Relaxed surfaces of AgVTeO6 (P-31c)

Miller indices refer to the conventional cell with roughly a = 5.1 Å, c = 10.4 Å. A slab's termination, or an adsorbate's site, needn't be the most stable one. Unless it was free, the lattice is the bulk crystal's, which may come from another functional.

A (10-12) slab (8 Ag, 48 O, 8 Te and 8 V atoms), relaxed in r2SCAN with the first 30 atoms held:
72
Lattice="5.0977 0 0 0 13.3875 0 0 0 26.7152" pbc="T T F"
O 0.598 13.145 10.761
Te 2.549 4.703 11.145
V 0 11.396 11.145
O 1.548 3.069 11.399
O 4.147 9.782 11.377
Ag 2.549 0.871 11.698
Ag 0 7.564 11.698
O 0.95 5.347 12.02
O 3.55 12.06 11.998
V 0 3.732 12.251
Te 2.549 10.426 12.251
O 4.5 1.983 12.636
O 1.951 8.638 12.68
O 3.55 4.664 12.798
O 0.95 11.377 12.776
O 1.599 0.84 13.939
O 4.097 7.553 13.917
O 0.598 3.579 14.036
O 3.146 10.234 14.079
Te 0 1.791 14.464
V 2.549 8.485 14.464
O 4.097 0.157 14.717
O 1.599 6.87 14.695
Ag 2.549 4.653 15.017
Ag 0 11.346 15.017
O 3.499 2.435 15.339
O 1.001 9.148 15.317
V 2.549 0.821 15.57
Te 0 7.514 15.57
O 1.951 12.459 15.954
O 0.491 9.297 7.161
O 4.063 13.377 7.347
O 3.092 2.501 7.372
O 1.519 6.686 7.361
O 4.124 6.101 7.942
O 1.665 12.694 8.034
V 2.712 1.102 8.081
Te 0.022 7.807 8.051
Ag 2.456 10.495 8.322
Ag 4.971 3.694 8.387
O 0.99 1.588 8.622
V 2.543 6.502 8.777
O 3.425 8.297 8.756
Te 0.078 13.272 8.872
O 1.93 4.848 9.27
O 4.534 11.51 9.357
O 3.617 0.953 9.597
O 1.058 7.584 9.599
O 4.136 3.738 10.619
O 3.17 6.434 10.635
O 1.545 10.453 10.607
O 1.004 1.764 16.108
O 4.476 5.783 16.08
O 3.511 8.479 16.096
O 1.491 4.633 17.116
O 4.029 11.264 17.118
O 3.112 0.707 17.358
O 0.619 7.369 17.445
Te 2.471 12.332 17.843
V 0.006 5.715 17.938
O 4.222 3.92 17.959
O 1.559 10.629 18.093
Ag 2.675 8.523 18.329
Ag 0.092 1.722 18.393
V 4.935 11.115 18.634
Te 2.527 4.41 18.664
O 0.884 12.91 18.681
O 3.522 6.116 18.774
O 4.554 9.716 19.343
O 1.03 5.531 19.354
O 3.583 12.228 19.368
O 2.058 2.92 19.554

A (0001) slab (8 Ag, 48 O, 8 Te and 8 V atoms), relaxed in r2SCAN:
72
Lattice="5.0977 0 0 0 8.8294 0 0 0 34.6864" pbc="T T F"
Ag 0.154 8.657 7.693
O 4.233 1.652 8.641
O 1.645 2.637 8.622
O 4.637 4.366 8.647
O 1.661 6.214 8.764
O 4.135 7.076 8.788
O 2.129 8.756 8.757
V 0.125 2.932 9.518
Te 2.653 1.446 9.798
Te 0.098 5.843 9.782
V 2.613 7.294 10.011
O 1.058 1.721 10.802
O 3.698 2.71 10.752
O 0.707 4.334 10.776
O 3.575 6.024 10.887
O 1.051 7.128 10.936
O 3.25 8.77 10.898
Ag 2.594 4.219 12.262
Ag 0.089 0.186 12.354
O 4.525 4.468 13.697
O 1.618 6.121 13.699
O 4.2 7.201 13.72
O 1.999 0.07 13.826
O 4.086 1.715 13.828
O 1.615 2.686 13.802
V 0.054 5.921 14.615
Te 0.021 2.975 14.818
Te 2.593 7.389 14.833
V 2.56 1.504 15.035
O 0.616 4.485 15.824
O 3.624 6.128 15.82
O 0.998 7.103 15.848
O 3.512 2.786 15.929
O 3.188 0.053 15.952
O 0.996 1.707 15.952
Ag 2.522 4.588 17.294
Ag 0.026 8.656 17.393
O 1.552 2.708 18.735
O 4.459 4.362 18.734
O 4.134 1.629 18.757
O 1.551 6.141 18.838
O 4.022 7.116 18.866
O 1.933 8.76 18.863
V 5.086 2.91 19.651
Te 2.527 1.44 19.869
Te 5.054 5.856 19.854
V 2.495 7.323 20.072
O 0.934 1.729 20.885
O 3.561 2.699 20.858
O 0.55 4.345 20.86
O 3.447 6.043 20.966
O 0.931 7.123 20.987
O 3.121 8.776 20.989
Ag 2.46 4.229 22.332
Ag 5.052 0.195 22.425
O 4.396 4.474 23.788
O 1.498 6.116 23.75
O 4.072 7.22 23.799
O 1.842 0.081 23.911
O 3.949 1.705 23.934
O 1.49 2.693 23.885
V 5.034 5.95 24.675
Te 4.993 2.969 24.888
Te 2.451 7.401 24.904
V 2.424 1.483 25.168
O 0.42 4.488 25.929
O 3.512 6.168 25.898
O 0.888 7.03 25.922
O 3.009 0.049 26.04
O 3.413 2.763 26.045
O 0.904 1.777 26.065
Ag 2.395 4.588 26.993

A (11-24) slab (12 Ag, 72 O, 12 Te and 12 V atoms), relaxed in r2SCAN:
108
Lattice="8.8294 0 0 0 14.3252 0 0 0 24.1834" pbc="T T F"
O 8.637 0.855 7.021
O 0.193 8.018 7.021
O 6.443 5.77 7.068
O 2.387 12.933 7.068
O 2.427 1.473 7.486
O 6.403 8.636 7.486
O 6.193 1.403 7.589
O 2.828 5.868 7.607
O 2.636 8.566 7.589
O 6.002 13.03 7.607
Ag 8.432 3.4 7.71
Te 7.566 7.026 7.696
Ag 0.397 10.562 7.71
Te 1.263 14.189 7.696
V 1.687 6.925 7.974
V 7.142 14.087 7.974
O 0.219 5.814 8.101
O 8.611 12.977 8.101
O 4.233 3.037 8.962
O 4.596 10.199 8.962
V 2.784 1.967 9.137
Ag 4.755 5.441 9.086
V 6.046 9.129 9.137
Ag 4.074 12.604 9.086
O 1.454 3.216 9.252
O 7.375 10.378 9.252
Te 5.73 1.814 9.379
O 6.937 3.287 9.441
Te 3.099 8.977 9.379
O 1.892 10.45 9.441
O 1.619 0.325 9.483
O 7.21 7.488 9.483
O 4.208 0.689 9.595
O 4.622 7.851 9.595
O 6.978 0.311 9.676
O 1.851 7.474 9.676
O 8.62 4.689 10.928
O 0.21 11.852 10.928
O 2.572 2.136 11.101
O 2.544 5.042 11.068
O 6.012 5.034 11.148
O 6.258 9.298 11.101
O 2.817 12.197 11.148
O 6.286 12.204 11.068
Te 1.291 3.537 11.194
Te 7.538 10.699 11.194
O 5.879 2.184 11.309
Ag 8.582 7.112 11.311
O 2.951 9.346 11.309
Ag 0.247 14.275 11.311
V 7.178 3.467 11.401
V 1.651 10.63 11.401
O 8.616 2.341 11.551
O 0.214 9.504 11.551
O 4.201 6.636 12.633
O 4.628 13.798 12.633
V 2.764 5.509 12.783
V 6.066 12.672 12.783
Ag 4.168 1.865 12.872
O 1.464 6.793 12.874
Ag 4.662 9.027 12.872
O 7.366 13.956 12.874
O 1.598 3.942 13.036
Te 5.706 5.44 12.99
O 7.232 11.105 13.036
Te 3.124 12.602 12.99
O 6.958 3.935 13.115
O 6.986 6.841 13.082
O 1.871 11.098 13.115
O 1.843 14.003 13.082
O 4.205 4.287 13.256
O 4.624 11.45 13.256
O 6.266 1.503 14.507
O 2.564 8.665 14.507
O 0.207 1.125 14.588
O 8.622 8.288 14.588
O 2.796 1.489 14.7
O 2.522 5.689 14.742
O 6.034 8.651 14.7
O 6.307 12.852 14.742
Te 7.514 0 14.805
Te 1.316 7.162 14.805
O 5.869 5.761 14.931
O 2.961 12.923 14.931
V 7.199 7.01 15.046
V 1.631 14.173 15.046
Ag 0.341 3.535 15.098
Ag 8.489 10.698 15.098
O 8.648 5.94 15.222
O 0.181 13.103 15.222
O 4.633 3.163 16.083
O 4.196 10.325 16.083
V 6.102 2.052 16.209
V 2.727 9.215 16.209
Te 3.151 1.951 16.488
Ag 4.017 5.577 16.474
Te 5.678 9.113 16.488
Ag 4.812 12.74 16.474
O 7.051 0.411 16.595
O 7.243 3.109 16.577
O 1.778 7.574 16.595
O 1.587 10.272 16.577
O 1.988 0.341 16.698
O 6.842 7.504 16.698
O 2.028 3.206 17.115
O 6.802 10.369 17.115
O 4.608 0.959 17.163
O 4.222 8.121 17.163

A (2-1-12) slab (10 Ag, 60 O, 10 Te and 10 V atoms), relaxed in r2SCAN:
90
Lattice="8.8294 0 0 0 11.2807 0 0 0 25.9287" pbc="T T F"
Ag 1.833 3.846 6.761
O 1.967 6.049 6.851
O 6.776 6.736 6.883
O 6.232 1.013 7.006
O 2.064 1.73 7.001
O 8.666 0.036 7.336
O 4.621 5.288 7.475
V 7.186 0.652 8.199
V 5.987 6.416 8.197
Te 3.12 6.16 8.251
Te 1.227 0.885 8.373
O 4.454 7.46 8.655
O 8.568 1.783 9.093
O 6.921 10.391 9.22
O 1.612 10.524 9.236
O 6.265 4.798 9.251
O 2.807 4.717 9.429
O 7.231 7.03 9.496
O 5.983 1.384 9.607
Ag 4.492 3.129 9.581
O 1.91 6.996 9.574
Ag 0.011 8.778 9.635
O 0.191 4.743 9.73
O 4.186 10.414 9.704
O 2.484 1.474 9.766
Te 7.456 5.437 10.581
Te 5.748 11.065 10.6
V 1.542 5.605 10.709
V 2.846 11.223 10.694
O 4.253 0.565 11.644
O 1.763 3.926 11.647
O 0.107 6.28 11.592
O 2.569 9.546 11.598
Ag 8.8 2.163 11.733
O 7.24 3.84 11.681
O 5.96 9.458 11.657
O 6.185 6.011 11.924
O 2.851 6.088 11.949
Ag 4.405 7.788 11.863
O 1.509 0.43 11.957
O 7.002 0.353 11.966
O 4.559 3.669 12.017
O 8.644 9.348 11.986
Te 3.053 4.429 12.964
V 6.002 4.429 12.964
Te 1.327 10.07 12.964
V 7.225 10.07 12.964
O 4.559 5.19 13.912
O 8.644 10.792 13.942
O 2.851 2.771 13.98
O 6.185 2.847 14.005
O 1.509 8.428 13.971
O 7.002 8.506 13.962
Ag 4.405 1.071 14.066
O 7.24 5.018 14.248
Ag 8.8 6.695 14.195
O 0.107 2.579 14.337
O 1.763 4.932 14.281
O 4.253 8.293 14.285
O 2.569 10.593 14.331
O 5.96 10.681 14.272
V 1.542 3.254 15.22
V 2.846 8.916 15.235
Te 7.456 3.422 15.347
Te 5.748 9.074 15.329
O 0.191 4.116 16.199
O 2.484 7.385 16.162
O 4.186 9.725 16.225
Ag 0.011 0.08 16.294
Ag 4.492 5.729 16.347
O 5.983 7.474 16.322
O 7.231 1.829 16.433
O 1.91 1.863 16.355
O 2.807 4.141 16.5
O 6.265 4.06 16.678
O 1.612 9.615 16.692
O 6.921 9.748 16.709
O 8.568 7.076 16.836
O 4.454 1.398 17.274
Te 1.227 7.973 17.556
V 5.987 2.443 17.732
Te 3.12 2.698 17.678
V 7.186 8.207 17.73
O 4.621 3.571 18.454
O 8.666 8.822 18.592
O 2.064 7.128 18.928
O 6.232 7.846 18.922
O 6.776 2.122 19.045
O 1.967 2.81 19.078
Ag 1.833 5.013 19.168

A (2-1-12) slab (10 Ag, 60 O, 10 Te and 10 V atoms), relaxed in r2SCAN with the first 32 atoms held:
90
Lattice="8.8294 0 0 0 11.2807 0 0 0 26.3095" pbc="T T F"
O 2.71 5.064 11.827
O 6.09 5.087 11.782
O 1.704 10.704 11.827
O 7.154 10.727 11.782
O 8.8 1.769 11.894
O 4.444 7.409 11.894
Ag 4.415 3.337 12.018
Ag 0 8.977 12.018
O 0.029 4.904 12.142
O 4.385 10.545 12.142
O 6.119 1.61 12.208
O 7.125 7.25 12.208
O 2.74 1.587 12.253
O 1.675 7.227 12.253
V 1.472 5.581 13.155
Te 7.358 5.581 13.155
V 2.943 11.221 13.155
Te 5.886 11.221 13.155
O 1.675 3.935 14.056
O 7.125 3.912 14.101
O 2.74 9.575 14.056
O 6.119 9.552 14.101
O 4.385 0.617 14.167
O 0.029 6.258 14.167
Ag 0 2.185 14.292
Ag 4.415 7.825 14.292
O 4.444 3.753 14.416
O 8.8 9.393 14.416
O 7.154 0.435 14.527
O 1.704 0.458 14.482
O 2.71 6.098 14.482
O 6.09 6.075 14.527
O 1.41 0.854 7.344
O 3.004 6.495 7.344
O 2.55 3.276 7.364
O 1.865 8.916 7.364
O 4.193 1.082 7.584
O 0.222 6.723 7.584
V 2.554 1.755 8.123
V 1.861 7.395 8.123
Te 5.692 1.983 8.387
Ag 3.632 4.693 8.409
Te 7.552 7.623 8.387
Ag 0.783 10.333 8.409
O 4.483 3.011 9.421
O 8.761 8.651 9.421
O 6.073 0.497 9.528
O 7.171 6.138 9.528
O 2.787 0.447 9.635
O 1.628 6.087 9.635
O 1.595 2.596 9.684
O 2.819 8.236 9.684
Ag 0.017 4.38 9.824
Ag 4.398 10.02 9.824
O 8.804 0.361 9.893
O 4.44 6.001 9.893
O 7.192 2.678 9.969
O 6.052 8.318 9.969
Te 1.488 1.096 10.868
V 7.324 1.235 10.871
Te 2.927 6.736 10.868
V 5.92 6.875 10.871
V 5.858 4.358 15.439
V 7.386 9.998 15.439
Te 2.94 4.446 15.472
Te 1.475 10.086 15.472
O 6.133 2.896 16.396
O 4.48 5.134 16.392
O 7.111 8.537 16.396
O 8.764 10.774 16.392
Ag 4.369 1.124 16.517
O 2.774 2.84 16.48
Ag 0.045 6.764 16.517
O 1.64 8.48 16.48
O 1.663 5.019 16.767
O 7.17 5.098 16.795
O 2.752 10.659 16.767
O 6.074 10.738 16.795
O 8.53 2.311 17.052
O 4.714 7.952 17.052
O 0.728 1.914 17.974
V 1.617 3.503 17.993
Te 7.295 3.634 17.994
O 3.686 7.554 17.974
V 2.798 9.144 17.993
Te 5.949 9.274 17.994
O 0.121 4.317 18.71
O 4.294 9.958 18.71
O 2.697 3.49 19.133
O 1.718 9.13 19.133

A (20-23) slab (12 Ag, 72 O, 12 Te and 12 V atoms), relaxed in r2SCAN with the first 44 atoms held:
108
Lattice="5.0977 0 0 2.5488 24.0931 0 0 0 26.9901" pbc="T T F"
O 6.696 23.721 11.249
O 3.55 14.092 11.437
O 3.55 8.047 11.47
Te 2.549 0.642 11.638
O 4.5 11.414 11.645
Ag 5.098 3.553 11.792
Te 2.549 6.463 11.946
O 3.146 19.785 11.939
O 4.097 17.107 12.147
O 4.097 23.152 12.114
O 0.95 7.478 12.334
O 0.95 1.401 12.416
O 1.951 4.752 12.616
V 2.549 18.105 12.56
Ag 5.098 21.016 12.714
O 5.695 13.187 12.812
V 2.549 23.926 12.868
O 6.696 16.538 13.012
O 1.599 10.461 13.093
O 3.55 0.832 13.281
O 6.099 18.88 13.314
Te 5.098 11.475 13.482
O 7.049 22.247 13.489
Ag 2.549 14.386 13.636
O 3.146 6.525 13.783
Te 5.098 17.296 13.789
O 4.097 3.847 13.991
O 4.097 9.892 13.958
O 3.499 18.311 14.178
O 3.499 12.234 14.26
V 2.549 4.845 14.404
O 4.5 15.585 14.46
Ag 5.098 7.756 14.558
V 2.549 10.666 14.711
O 3.146 24.02 14.656
O 1.599 3.278 14.856
O 4.147 21.294 14.937
O 6.099 11.665 15.125
O 1.001 5.62 15.158
O 1.951 8.987 15.333
Te 2.549 22.309 15.326
Ag 2.549 1.126 15.48
Te 5.098 4.036 15.633
O 5.695 17.358 15.627
O 5.124 3.67 6.274
O 1.443 1.498 7.491
Te 5.015 2.7 7.755
O 5.592 21.903 8.1
O 3.994 1.12 8.193
O 3.369 3.445 8.467
O 6.612 19.458 8.525
O 2.937 15.33 8.706
V 2.422 1.84 8.936
Ag 3.552 5.506 8.964
O 4.489 7.286 9.028
Ag 7.483 23.192 9.021
V 5.25 20.66 9.06
O 0.936 3.076 9.306
O 4.204 18.901 9.31
O 4.088 12.846 9.443
O 3.534 21.246 9.535
O 1.879 0.357 9.797
Te 2.54 14.023 9.865
Ag 5.037 16.785 9.894
O 1.553 12.372 10.117
Te 2.62 19.615 10.051
O 5.837 9.125 10.174
O 1.603 6.4 10.259
V 5.211 7.652 10.529
O 5.978 14.684 10.568
O 6.163 20.783 10.586
O 3.086 2.239 10.758
O 1.986 17.945 10.788
V 5.075 12.987 10.91
Ag 2.569 10.063 10.965
O 4.074 5.536 11.168
O 6.548 14.568 15.69
O 6.652 20.753 15.756
O 3.5 5.076 15.991
Ag 2.455 18.724 16.222
O 6.114 23.136 16.187
O 4.445 2.361 16.335
V 5.056 15.74 16.31
O 3.139 10.789 16.489
O 4.07 7.95 16.636
O 4.174 14.003 16.627
V 5.073 21.644 16.599
O 3.521 22.496 16.972
O 3.477 16.298 17.071
Te 2.523 9.097 17.208
Te 2.481 14.61 17.259
O 0.602 4.143 17.432
Ag 5.187 11.89 17.389
O 1.613 7.444 17.705
O 1.574 1.463 17.832
O 6.074 15.809 17.752
O 5.203 20.69 17.859
O 6.039 9.785 17.978
V 5.097 2.387 18.138
Ag 2.528 5.361 18.169
V 4.991 8.019 18.176
O 2.016 13.271 18.365
O 4.124 1.029 18.557
O 3.634 9.23 18.727
O 3.458 3.408 18.895
O 4.627 6.783 19.119
Te 2.494 1.903 19.478
O 0.812 2.917 19.68

A (21-32) slab (14 Ag, 84 O, 14 Te and 14 V atoms), relaxed in r2SCAN:
126
Lattice="11.2807 0 0 -4.6072 12.6759 0 0 0 26.2433" pbc="T T F"
O 7.863 1.691 7.014
O -0.684 8.113 7.509
O 1.965 3.467 7.675
O 10.708 0.142 8.111
Te 9.034 1.045 8.219
O 0.321 5.773 8.249
O 2.565 6.762 8.172
O 5.091 9.518 8.161
O 7.09 6.282 8.309
V 0.588 7.565 8.338
O 3.853 11.868 8.262
O 1.639 9.181 8.416
Ag 6.166 2.61 8.453
Ag -2.422 9.266 8.541
Ag 1.36 1.434 8.574
O 9.978 2.739 8.607
Te 2.066 5.006 8.613
O 3.236 0.091 8.654
V 5.336 10.979 8.759
O 3.894 4.643 9.362
O 7.187 10.659 9.408
Ag 4.26 7.899 9.685
O -0.662 10.454 9.712
O 7.541 3.877 9.808
Te 7.894 5.751 9.811
V -0.393 12.26 9.837
O 5.147 1.328 10.019
O 8.454 1.415 9.977
O 1.451 11.598 9.997
O 0.316 7.894 10.068
Te 1.114 9.729 10.145
V 9.361 3.192 10.227
O -1.625 5.011 10.176
O -2.551 7.523 10.175
O 1.706 4.824 10.454
O 5.009 11.057 10.534
O 2.721 9.247 11.029
O -0.486 2.696 11.128
V 3.56 4.458 11.098
O 2.923 2.659 11.199
O 6.331 8.664 11.274
Te 6.729 10.531 11.279
O 4.085 6.235 11.442
O 7.151 6.178 11.491
O -0.936 12.668 11.498
O -3.843 12.303 11.632
Ag 3.231 12.516 11.61
O 5.092 3.643 11.669
Te 4.507 1.768 11.755
Ag 0.081 5.958 11.753
V 8.057 7.959 11.783
O -2.813 9.726 11.763
O 8.583 3.074 12.048
O 0.563 9.686 12.054
O 6.117 1.204 12.637
O -1.675 7.303 12.62
O 2.761 4.755 12.849
O 1.696 7.312 12.815
V 2.054 9.087 12.903
O 9.755 0.672 12.965
Te 10.147 2.535 12.992
Ag 6.792 4.519 13.122
Ag -1.152 10.857 13.122
O 6.112 10.853 13.057
O 2.865 10.861 13.186
Te 3.437 6.503 13.251
O 3.829 8.365 13.278
V -4.357 12.627 13.34
O 0.607 1.725 13.429
O -0.458 4.282 13.394
O 3.979 1.735 13.623
O 7.467 7.834 13.607
O 5.001 5.963 14.195
O -2.866 12.028 14.189
V 5.527 1.079 14.46
Ag 2.223 3.08 14.49
Te -2.204 7.27 14.488
O 0.509 11.988 14.481
O 8.493 5.395 14.574
Ag 5.746 9.197 14.634
O 1.539 9.41 14.611
O -1.368 9.045 14.745
O 9.5 2.803 14.801
O 6.433 2.859 14.753
O 7.254 0.374 14.969
O -0.62 6.378 15.044
Te 2.248 11.182 14.964
V -1.256 4.58 15.145
O 2.789 6.342 15.116
O 6.256 12.466 15.214
O 3.968 10.657 15.709
O 0.598 4.214 15.789
V 4.224 5.846 16.016
O 4.854 1.514 16.069
O 3.928 4.026 16.067
Te -3.418 11.985 16.098
O 1.988 1.144 16.175
O 8.437 7.709 16.224
O 7.526 10.116 16.246
O 5.13 7.623 16.266
Te 5.691 3.287 16.432
O 6.043 5.16 16.435
V -1.91 9.453 16.407
O -1.641 11.259 16.532
Ag 9.325 1.138 16.558
O 1.79 11.054 16.835
O -1.59 4.394 16.882
V 3.641 10.734 17.484
Te 0.238 4.031 17.63
O 3.606 6.299 17.637
O -0.932 8.946 17.589
Ag 0.943 7.603 17.669
Ag 0.119 12.448 17.702
Ag 7.418 6.427 17.79
O -3.943 12.532 17.827
V 1.716 1.472 17.905
O 6.494 2.755 17.934
O 1.983 3.265 17.995
Te 4.55 7.993 18.024
O 5.124 9.846 17.981
O -0.261 2.276 18.071
O 2.876 8.895 18.132
O 3.886 12.196 18.083
O 0.339 5.571 18.568
O 2.987 0.925 18.734
O 5.722 7.347 19.23

A (11-22) slab (10 Ag, 60 O, 10 Te and 10 V atoms), relaxed in r2SCAN:
90
Lattice="8.8294 0 0 0 11.2807 0 0 0 25.9287" pbc="T T F"
O 6.951 2.259 7.011
Ag 8.632 4.221 7.543
O 6.279 6.912 7.456
O 1.791 1.173 7.814
O 2.672 6.732 7.845
O 4.2 3.622 8.137
O 0.095 8.953 8.125
O 4.422 1.181 8.222
Te 5.761 2.585 8.317
O 0.101 6.517 8.414
V 2.88 2.082 8.547
Te 7.46 7.805 8.468
V 1.586 7.617 8.609
O 1.685 3.653 8.773
O 2.596 9.241 8.816
O 6.329 9.41 8.835
O 6.803 4.137 8.961
Ag 4.556 5.874 9.159
Ag 0.282 11.203 9.377
O 6.168 2.058 10.106
O 2.703 1.99 10.338
O 7.153 7.648 10.321
O 8.705 2.264 10.434
O 1.766 7.531 10.405
O 4.542 7.917 10.515
V 5.962 9.277 10.547
Te 1.381 3.425 10.644
V 7.248 3.56 10.667
Te 3.008 9.044 10.654
O 4.501 10.338 10.714
O 8.692 4.664 10.789
O 7.267 10.483 11.038
O 2.605 4.819 11.111
O 5.9 4.847 11.094
O 1.749 10.444 11.103
Ag 4.529 1.167 11.929
Ag 8.707 6.828 11.929
O 6.995 3.185 12.458
O 6.179 8.835 12.472
O 1.541 3.171 12.557
O 2.808 8.834 12.569
O 4.205 3.322 12.875
O 0.119 8.976 12.919
O 0.119 0.12 13.01
V 2.775 4.548 12.964
Te 5.686 4.548 12.964
V 1.557 10.188 12.964
Te 7.431 10.188 12.964
O 4.205 5.774 13.054
O 2.808 0.262 13.36
O 1.541 5.925 13.372
O 6.179 0.261 13.457
O 6.995 5.91 13.471
Ag 8.707 2.268 13.999
Ag 4.529 7.929 14
O 5.9 4.249 14.835
O 2.605 4.277 14.817
O 1.749 9.932 14.826
O 7.267 9.894 14.891
O 8.692 4.431 15.14
O 4.501 10.038 15.214
Te 3.008 0.052 15.275
V 7.248 5.535 15.261
Te 1.381 5.671 15.285
O 4.542 1.179 15.414
V 5.962 11.099 15.382
O 1.766 1.565 15.524
O 8.705 6.832 15.495
O 7.153 1.448 15.608
O 2.703 7.106 15.591
O 6.168 7.037 15.823
Ag 0.282 9.173 16.552
Ag 4.556 3.222 16.77
O 6.803 4.959 16.967
O 6.329 10.967 17.093
O 2.596 11.135 17.113
O 1.685 5.443 17.156
V 1.586 1.479 17.32
V 2.88 7.014 17.382
Te 7.46 1.291 17.461
O 0.101 2.579 17.514
Te 5.761 6.511 17.611
O 4.422 7.914 17.706
O 0.095 0.143 17.804
O 4.2 5.474 17.791
O 2.672 2.364 18.084
O 1.791 7.923 18.115
Ag 8.632 4.874 18.386
O 6.279 2.183 18.473
O 6.951 6.837 18.917

A (10-11) slab (6 Ag, 36 O, 6 Te and 6 V atoms), relaxed in r2SCAN with the first 21 atoms held:
54
Lattice="5.0977 0 0 2.5488 10.989 0 0 0 27.1757" pbc="T T F"
O 3.146 4.348 11.323
Te 2.549 8.563 11.597
O 6.048 9.629 11.81
Ag 5.098 5.668 11.934
O 4.147 1.708 12.058
Te 2.549 2.773 12.271
O 1.951 6.989 12.545
O 0.95 3.651 12.91
O 1.548 1.292 13.006
O 3.146 8.932 13.398
V 5.098 2.182 13.618
O 3.55 3.236 13.858
Ag 5.098 10.276 13.955
O 4.097 6.327 14.052
V 2.549 7.381 14.292
O 4.5 0.631 14.513
O 6.099 8.271 14.905
O 1.599 5.911 15
O 0.598 2.574 15.366
Te 5.098 6.79 15.64
O 3.499 7.855 15.853
O 5.181 4.957 6.539
O 1.644 3.129 8.121
Te 5.168 4.247 8.164
O 4.528 9.04 8.538
Ag 3.569 7.284 8.748
O 3.537 5.177 8.779
O 4.15 2.846 8.961
O 5.915 10.951 9.431
V 2.563 3.813 9.537
O 6.158 4.992 9.62
O 6.722 8.264 9.919
Ag 5.197 0.928 10.041
V 5.25 9.553 9.986
O 1.918 2.344 10.503
O 3.616 10.07 10.888
O 4.073 7.545 10.979
O 4.059 10.786 15.974
Ag 2.555 3.862 16.081
Te 5.063 1.029 16.348
O 4.452 5.253 16.621
O 3.472 1.82 16.98
O 6.706 10.464 17.103
O 5.707 7.191 17.398
V 2.435 0.125 17.475
O 1.07 1.395 17.834
Ag 2.527 8.515 17.931
O 1.577 4.623 18.248
V 5.103 5.594 18.392
O 4.642 10.058 18.626
O 4.129 4.316 19.025
O 3.467 6.718 18.977
Te 2.503 5.324 19.794
O 5.922 6.365 19.827
